Relaxed structures from a DFT study of the etch step (*Ge)2(*GeCl)GeCl + Cl(g) → (*Ge)(*GeCl)GeCl2 + *Ge• (Cl• breaking the Ge-Ge back bond) on Ge(100)-(2×1), with one Cl on each dimer atom

They can include metastable forms and reference structures, such as a clean host or a free molecule. Learned potentials proposed many of the starting structures, and made any amorphous part.

A slab (Cl9Ge56H16), relaxed in r2SCAN+rVV10 with the first 32 atoms held:
81
Lattice="11.3135 0 0 0 11.3135 0 0 0 25" pbc="T T F"
H 3.676 0.848 6.005
H 9.331 0.846 6
H 4.809 1.98 6.005
H 10.467 1.982 6
H 0.846 3.674 6
H 6.505 3.676 6.005
H 1.982 4.811 6
H 7.637 4.809 6.005
H 3.674 6.503 6
H 9.333 6.505 6.005
H 4.811 7.639 6
H 10.465 7.637 6.005
H 0.848 9.333 6.005
H 6.503 9.331 6
H 1.98 10.465 6.005
H 7.639 10.467 6
Ge 2.828 0 6.937
Ge 8.485 0 6.937
Ge 0 2.828 6.937
Ge 5.657 2.828 6.937
Ge 2.828 5.657 6.937
Ge 8.485 5.657 6.937
Ge 0 8.485 6.937
Ge 5.657 8.485 6.937
Ge 1.414 1.414 8.351
Ge 7.071 1.414 8.351
Ge 4.243 4.243 8.351
Ge 9.899 4.243 8.351
Ge 1.414 7.071 8.351
Ge 7.071 7.071 8.351
Ge 4.243 9.899 8.351
Ge 9.899 9.899 8.351
Ge 11.289 0.023 9.76
Ge 2.81 2.848 9.767
Ge 8.496 2.815 9.766
Ge 0.028 5.635 9.752
Ge 5.643 5.664 9.762
Ge 2.853 8.457 9.759
Ge 8.465 8.512 9.761
Ge 5.674 11.306 9.758
Ge 4.247 1.42 11.109
Ge 7.058 4.233 11.121
Ge 9.908 7.071 11.073
Ge 1.414 9.899 11.076
Ge 9.895 1.417 11.247
Ge 1.4 4.231 11.25
Ge 4.243 7.047 11.243
Ge 7.069 9.919 11.241
Ge 2.814 0.01 12.464
Ge 5.636 2.832 12.53
Ge 8.509 5.658 12.451
Ge 0.004 8.487 12.452
Ge 8.469 0.029 12.725
Ge 0.015 2.808 12.734
Ge 2.819 5.636 12.722
Ge 5.659 8.48 12.674
Ge 1.567 1.403 14.041
Ge 9.823 4.29 14.014
Ge 7.167 7.034 13.954
Ge 1.335 7.124 14.005
Ge 4.141 9.92 13.964
Ge 9.982 9.862 13.978
Ge 6.981 1.487 14.087
Ge 4.29 4.181 14.088
Ge 5.144 0.362 15.305
Ge 7.952 3.388 15.333
Ge 6.2 5.229 15.287
Ge 10.775 6.178 15.258
Ge 9.033 7.981 15.252
Ge 2.28 8.997 15.26
Ge 0.554 10.82 15.252
Ge 3.66 2.4 15.74
Cl 1.893 2.788 16.961
Cl 5.706 6.211 17.136
Cl 5.877 10.791 17.123
Cl 5.139 2.92 17.34
Cl 8.686 2.878 17.287
Cl 11.271 5.774 17.308
Cl 2.784 8.514 17.291
Cl 8.596 8.456 17.295
Cl 11.225 11.171 17.27

A slab (Cl9Ge56H16), relaxed in r2SCAN+rVV10 with the first 32 atoms held:
81
Lattice="11.3135 0 0 0 11.3135 0 0 0 25" pbc="T T F"
H 3.676 0.848 6.005
H 9.331 0.846 6
H 4.809 1.98 6.005
H 10.467 1.982 6
H 0.846 3.674 6
H 6.505 3.676 6.005
H 1.982 4.811 6
H 7.637 4.809 6.005
H 3.674 6.503 6
H 9.333 6.505 6.005
H 4.811 7.639 6
H 10.465 7.637 6.005
H 0.848 9.333 6.005
H 6.503 9.331 6
H 1.98 10.465 6.005
H 7.639 10.467 6
Ge 2.828 0 6.937
Ge 8.485 0 6.937
Ge 0 2.828 6.937
Ge 5.657 2.828 6.937
Ge 2.828 5.657 6.937
Ge 8.485 5.657 6.937
Ge 0 8.485 6.937
Ge 5.657 8.485 6.937
Ge 1.414 1.414 8.351
Ge 7.071 1.414 8.351
Ge 4.243 4.243 8.351
Ge 9.899 4.243 8.351
Ge 1.414 7.071 8.351
Ge 7.071 7.071 8.351
Ge 4.243 9.899 8.351
Ge 9.899 9.899 8.351
Ge 11.291 0.025 9.761
Ge 2.801 2.849 9.761
Ge 8.499 2.816 9.766
Ge 0.008 5.639 9.758
Ge 5.65 5.671 9.762
Ge 2.857 8.46 9.758
Ge 8.466 8.504 9.767
Ge 5.677 11.287 9.751
Ge 4.242 1.406 11.074
Ge 7.08 4.253 11.122
Ge 9.894 7.067 11.109
Ge 1.415 9.9 11.078
Ge 9.898 1.419 11.248
Ge 1.395 4.244 11.241
Ge 4.267 7.07 11.242
Ge 7.082 9.915 11.249
Ge 5.656 2.804 12.453
Ge 8.48 5.679 12.53
Ge 11.304 8.499 12.465
Ge 2.824 11.311 12.453
Ge 11.284 2.845 12.729
Ge 2.835 5.655 12.672
Ge 5.677 8.497 12.722
Ge 8.504 11.298 12.736
Ge 1.448 1.329 13.982
Ge 7.026 1.493 14.017
Ge 4.276 4.147 13.953
Ge 1.398 7.171 13.962
Ge 9.91 9.742 14.044
Ge 4.191 9.982 14.005
Ge 9.829 4.338 14.09
Ge 7.132 7.027 14.088
Ge 5.137 0.54 15.264
Ge 3.331 2.278 15.257
Ge 7.926 3.368 15.334
Ge 6.083 5.113 15.286
Ge 10.952 6.179 15.305
Ge 2.323 9.031 15.259
Ge 0.496 10.752 15.259
Ge 8.917 7.671 15.735
Cl 8.516 9.432 16.963
Cl 0.528 5.446 17.121
Cl 5.113 5.592 17.145
Cl 5.534 0.038 17.313
Cl 0.148 0.074 17.281
Cl 8.426 2.635 17.291
Cl 2.856 2.721 17.3
Cl 8.4 6.178 17.329
Cl 2.807 8.524 17.289

A slab (Cl9Ge56H16, net moment 1 μB), relaxed in r2SCAN+rVV10 with the first 32 atoms held:
81
Lattice="11.3135 0 0 0 11.3135 0 0 0 25" pbc="T T F"
H 3.676 0.848 6.005
H 9.331 0.846 6
H 4.809 1.98 6.005
H 10.467 1.982 6
H 0.846 3.674 6
H 6.505 3.676 6.005
H 1.982 4.811 6
H 7.637 4.809 6.005
H 3.674 6.503 6
H 9.333 6.505 6.005
H 4.811 7.639 6
H 10.465 7.637 6.005
H 0.848 9.333 6.005
H 6.503 9.331 6
H 1.98 10.465 6.005
H 7.639 10.467 6
Ge 2.828 0 6.937
Ge 8.485 0 6.937
Ge 0 2.828 6.937
Ge 5.657 2.828 6.937
Ge 2.828 5.657 6.937
Ge 8.485 5.657 6.937
Ge 0 8.485 6.937
Ge 5.657 8.485 6.937
Ge 1.414 1.414 8.351
Ge 7.071 1.414 8.351
Ge 4.243 4.243 8.351
Ge 9.899 4.243 8.351
Ge 1.414 7.071 8.351
Ge 7.071 7.071 8.351
Ge 4.243 9.899 8.351
Ge 9.899 9.899 8.351
Ge 2.857 8.456 9.748
Ge 5.674 -0.001 9.771
Ge 11.291 0.019 9.755
Ge 2.819 2.843 9.756
Ge 8.499 2.814 9.761
Ge 11.31 5.646 9.756
Ge 5.64 5.673 9.757
Ge 8.469 8.496 9.758
Ge 4.26 1.453 11.143
Ge 7.097 4.277 11.111
Ge 9.88 7.062 11.128
Ge 1.426 9.891 11.066
Ge 9.885 1.409 11.237
Ge 1.385 4.217 11.201
Ge 4.255 7.069 11.237
Ge 7.066 9.887 11.226
Ge 5.732 2.873 12.539
Ge 0.018 8.487 12.452
Ge 2.831 11.297 12.451
Ge 2.767 5.663 12.625
Ge 8.476 5.653 12.552
Ge 11.309 2.81 12.684
Ge 5.685 8.46 12.698
Ge 8.478 11.295 12.681
Ge 4.061 4.037 13.931
Ge 1.406 1.257 13.98
Ge 7.017 1.435 14.05
Ge 9.85 4.257 14.03
Ge 1.339 7.105 13.994
Ge 9.987 9.845 13.983
Ge 4.185 9.928 13.967
Ge 7.118 6.989 14.12
Ge 9.045 7.995 15.21
Ge 2.34 8.952 15.223
Ge 5.114 0.466 15.256
Ge 3.247 2.144 15.255
Ge 10.78 6.168 15.258
Ge 0.542 10.702 15.28
Ge 8.137 3.141 15.402
Cl 4.666 5.219 15.821
Ge 7.104 5.336 16.083
Cl 9.093 2.255 17.121
Cl 2.917 8.417 17.228
Cl 8.563 8.608 17.225
Cl 2.713 2.728 17.25
Cl 11.287 5.681 17.295
Cl 5.629 11.312 17.29
Cl 0.197 11.111 17.359
Cl 6.891 5.5 18.228

A slab (Cl9Ge56H16, net moment 1 μB), relaxed in r2SCAN+rVV10 with the first 32 atoms held:
81
Lattice="11.3135 0 0 0 11.3135 0 0 0 25" pbc="T T F"
H 3.676 0.848 6.005
H 9.331 0.846 6
H 4.809 1.98 6.005
H 10.467 1.982 6
H 0.846 3.674 6
H 6.505 3.676 6.005
H 1.982 4.811 6
H 7.637 4.809 6.005
H 3.674 6.503 6
H 9.333 6.505 6.005
H 4.811 7.639 6
H 10.465 7.637 6.005
H 0.848 9.333 6.005
H 6.503 9.331 6
H 1.98 10.465 6.005
H 7.639 10.467 6
Ge 2.828 0 6.937
Ge 8.485 0 6.937
Ge 0 2.828 6.937
Ge 5.657 2.828 6.937
Ge 2.828 5.657 6.937
Ge 8.485 5.657 6.937
Ge 0 8.485 6.937
Ge 5.657 8.485 6.937
Ge 1.414 1.414 8.351
Ge 7.071 1.414 8.351
Ge 4.243 4.243 8.351
Ge 9.899 4.243 8.351
Ge 1.414 7.071 8.351
Ge 7.071 7.071 8.351
Ge 4.243 9.899 8.351
Ge 9.899 9.899 8.351
Ge 11.293 0.026 9.757
Ge 2.805 2.85 9.756
Ge 8.502 2.82 9.756
Ge 0.007 5.644 9.759
Ge 5.64 5.677 9.762
Ge 2.859 8.462 9.75
Ge 8.469 8.495 9.76
Ge 5.683 11.282 9.762
Ge 4.243 1.413 11.08
Ge 7.082 4.257 11.105
Ge 9.889 7.067 11.116
Ge 1.428 9.901 11.067
Ge 9.893 1.429 11.239
Ge 1.399 4.242 11.234
Ge 4.238 7.063 11.25
Ge 7.071 9.87 11.255
Ge 0.025 8.492 12.441
Ge 5.657 2.841 12.454
Ge 8.478 5.659 12.525
Ge 2.835 11.31 12.45
Ge 11.304 2.843 12.708
Ge 2.814 5.65 12.692
Ge 5.65 8.456 12.736
Ge 8.487 11.311 12.675
Ge 1.49 1.361 13.978
Ge 6.969 1.443 13.968
Ge 4.32 4.2 13.983
Ge 1.342 7.132 14
Ge 10.009 9.871 13.952
Ge 4.171 9.958 14.008
Ge 9.838 4.318 14.068
Ge 7.154 7.012 14.099
Ge 3.351 2.327 15.238
Ge 2.301 9.006 15.249
Ge 0.551 10.805 15.249
Ge 5.104 0.526 15.26
Ge 8.017 3.189 15.29
Ge 10.799 6.221 15.318
Ge 9.049 8.071 15.267
Ge 6.667 5.275 15.821
Cl 4.748 5.505 16.826
Cl 8.752 2.319 17.114
Cl 8.514 9.041 17.115
Cl 5.602 0.063 17.297
Cl 2.715 2.702 17.255
Cl 0.221 5.699 17.27
Cl 2.811 8.564 17.29
Cl 0.122 11.263 17.3
Cl 7.985 5.766 17.5
